Relaxed structures: Pnma Sr2Si(001) on C2/m As2Te3(100)

2 cells of Sr2Si(001) on 2 of As2Te3(100), with [100] along [010]; the film is strained by −0.6% and −2.1% in the plane and +1.1% along its normal. The learned potential PET-MAD placed the film on the substrate, for up to three pairs of terminations. DFT then relaxed up to 6 Å on each side of the interface, with the rest of the substrate held and the rest of the film rigid, and the same atoms of each slab alone.

The interface (32 As, 20 Si, 40 Sr and 48 Te atoms), relaxed in r2SCAN+rVV10:
140
Lattice="8.0433 0 0 0 10.0225 0 0 0 67.2" pbc="T T F"
Te 2.009 5.13 7.379
Te 6.031 5.13 7.379
As -0.001 6.503 8.579
As 4.021 6.503 8.579
Te 4.013 1.828 8.793
Te 8.034 1.828 8.793
As 2.002 3.485 9.919
As 6.023 3.485 9.919
Te 2.004 8.779 10.227
Te 6.026 8.779 10.227
Te 4.019 5.363 10.943
Te 8.041 5.363 10.943
As 4.012 0.605 11.254
As 8.034 0.605 11.254
Te 2.004 2.265 12.374
Te 6.026 2.265 12.374
As 2.011 7.554 12.549
As 6.032 7.554 12.549
Te 0 8.959 13.757
Te 4.022 8.959 13.757
Te 0 4.615 14.748
Te 4.022 4.615 14.748
As 2.011 6.02 15.955
As 6.032 6.02 15.955
Te 2.011 1.298 16.131
Te 6.032 1.298 16.131
As 0 2.949 17.24
As 4.022 2.949 17.24
Te 0 8.182 17.51
Te 4.022 8.182 17.51
Te 2.011 4.8 18.297
Te 6.032 4.8 18.297
As 2.011 0.011 18.567
As 6.032 0.011 18.567
Te 0 1.662 19.676
Te 4.022 1.662 19.676
As 0 6.962 19.852
As 4.022 6.962 19.852
Te 2.011 8.367 21.059
Te 6.032 8.367 21.059
Te 2.011 4.023 22.051
Te 6.032 4.023 22.051
As 0 5.428 23.258
As 4.022 5.428 23.258
Te 0 0.706 23.434
Te 4.022 0.706 23.434
As 2.011 2.357 24.543
As 6.032 2.357 24.543
Te 2.011 7.59 24.813
Te 6.032 7.59 24.813
Te 0 4.208 25.6
Te 4.022 4.208 25.6
As 0 9.442 25.87
As 4.022 9.442 25.87
Te 2.011 1.07 26.979
Te 6.032 1.07 26.979
As 2.011 6.37 27.155
As 6.032 6.37 27.155
Te 0 7.775 28.362
Te 4.022 7.775 28.362
Te 0 3.431 29.354
Te 4.022 3.431 29.354
As 2.066 4.791 30.4
Te 6.099 9.913 30.663
As 6.373 5.06 30.81
Te 2.143 9.878 30.943
As 0.053 1.657 31.72
As 4.166 1.756 31.69
Te 0.094 6.666 32.191
Te 4.056 6.778 32.467
Te 2.121 3.492 32.716
Te 6.136 3.419 32.872
As 6.217 8.375 32.871
As 2.267 9.061 33.454
Te 0.083 0.513 34.208
Te 4.255 0.654 34.334
As 4.231 5.361 34.861
Sr 0.308 3.492 35.55
Te 6.535 6.25 35.798
As 2.383 5.42 36.503
Te 2.32 9.212 36.865
Sr 7.126 9.159 37.124
Sr 4.432 1.944 37.791
Si 1.281 1.399 37.998
Si 1.421 6.969 38.072
Sr 4.639 6.502 38.316
Sr 2.059 4.096 39.566
Si 5.546 9.139 39.987
Sr 2.418 9.232 40.025
Si 5.192 4.029 40.187
Sr 7.402 1.567 40.58
Sr 7.564 6.682 40.71
Sr 3.597 1.763 42.175
Sr 3.576 6.512 42.177
Si 1.409 4.141 42.855
Si 1.409 9.152 42.855
Sr 6.228 4.122 43.13
Sr 6.228 9.133 43.13
Sr 0.645 1.635 44.614
Sr 0.645 6.646 44.614
Si 5.463 1.613 44.889
Si 5.463 6.625 44.889
Sr 3.29 4.14 45.57
Sr 3.29 9.151 45.57
Sr 7.316 4.146 47.007
Sr 7.316 9.158 47.007
Si 1.445 1.619 47.683
Si 1.445 6.63 47.683
Sr 4.668 1.633 47.96
Sr 4.668 6.645 47.96
Sr 2.206 4.122 49.449
Sr 2.206 9.133 49.449
Si 5.431 4.141 49.721
Si 5.431 9.152 49.721
Sr 7.6 1.616 50.402
Sr 7.6 6.628 50.402
Sr 3.579 1.614 51.839
Sr 3.579 6.626 51.839
Si 1.409 4.141 52.518
Si 1.409 9.152 52.518
Sr 6.228 4.122 52.792
Sr 6.228 9.133 52.792
Sr 0.645 1.635 54.277
Sr 0.645 6.646 54.277
Si 5.463 1.613 54.552
Si 5.463 6.625 54.552
Sr 3.334 4.132 55.252
Sr 3.334 9.143 55.252
Sr 7.409 4.144 56.696
Sr 7.409 9.155 56.696
Si 1.419 1.637 57.465
Si 1.419 6.649 57.465
Sr 4.594 1.634 57.563
Sr 4.594 6.645 57.563
Si 5.5 4.14 59.173
Si 5.5 9.151 59.173
Sr 2.395 4.146 59.302
Sr 2.395 9.157 59.302
Sr 7.145 1.634 59.978
Sr 7.145 6.646 59.978

The strained slab of Pnma Sr2Si(001) alone (20 Si and 40 Sr atoms), relaxed in r2SCAN+rVV10:
60
Lattice="8.0433 0 0 0 10.0225 0 0 0 35.84" pbc="T T F"
Sr 0.151 3.538 6.637
Sr 0.151 8.55 6.637
Si 1.782 1.033 7.442
Sr 4.928 1.034 7.359
Si 1.782 6.045 7.441
Sr 4.928 6.044 7.358
Sr 2.707 3.54 9.065
Sr 2.708 8.551 9.065
Si 5.888 3.538 9.162
Si 5.889 8.549 9.161
Sr 7.961 1.03 9.938
Sr 7.96 6.042 9.938
Sr 3.974 1.038 11.398
Sr 3.974 6.048 11.398
Si 1.829 3.555 12.073
Si 1.829 8.566 12.073
Sr 6.649 3.536 12.347
Sr 6.649 8.547 12.347
Sr 1.066 1.048 13.831
Sr 1.066 6.06 13.831
Si 5.883 1.027 14.107
Si 5.883 6.038 14.107
Sr 3.711 3.554 14.787
Sr 3.711 8.565 14.787
Sr 7.737 3.56 16.224
Sr 7.737 8.571 16.224
Si 1.866 1.032 16.9
Si 1.866 6.044 16.9
Sr 5.089 1.047 17.177
Sr 5.089 6.059 17.177
Sr 2.627 3.536 18.666
Sr 2.627 8.547 18.666
Si 5.852 3.555 18.938
Si 5.852 8.566 18.938
Sr 8.021 1.03 19.619
Sr 8.021 6.042 19.619
Sr 4 1.028 21.056
Sr 4 6.04 21.056
Si 1.829 3.555 21.735
Si 1.829 8.566 21.735
Sr 6.649 3.536 22.009
Sr 6.649 8.547 22.009
Sr 1.066 1.048 23.494
Sr 1.066 6.06 23.494
Si 5.883 1.027 23.769
Si 5.883 6.038 23.769
Sr 3.755 3.546 24.47
Sr 3.755 8.557 24.47
Sr 7.83 3.558 25.913
Sr 7.83 8.569 25.913
Si 1.839 1.051 26.682
Si 1.839 6.063 26.682
Sr 5.014 1.048 26.78
Sr 5.014 6.059 26.78
Si 5.92 3.554 28.39
Si 5.92 8.565 28.39
Sr 2.816 3.56 28.519
Sr 2.816 8.571 28.519
Sr 7.566 1.048 29.195
Sr 7.566 6.059 29.195
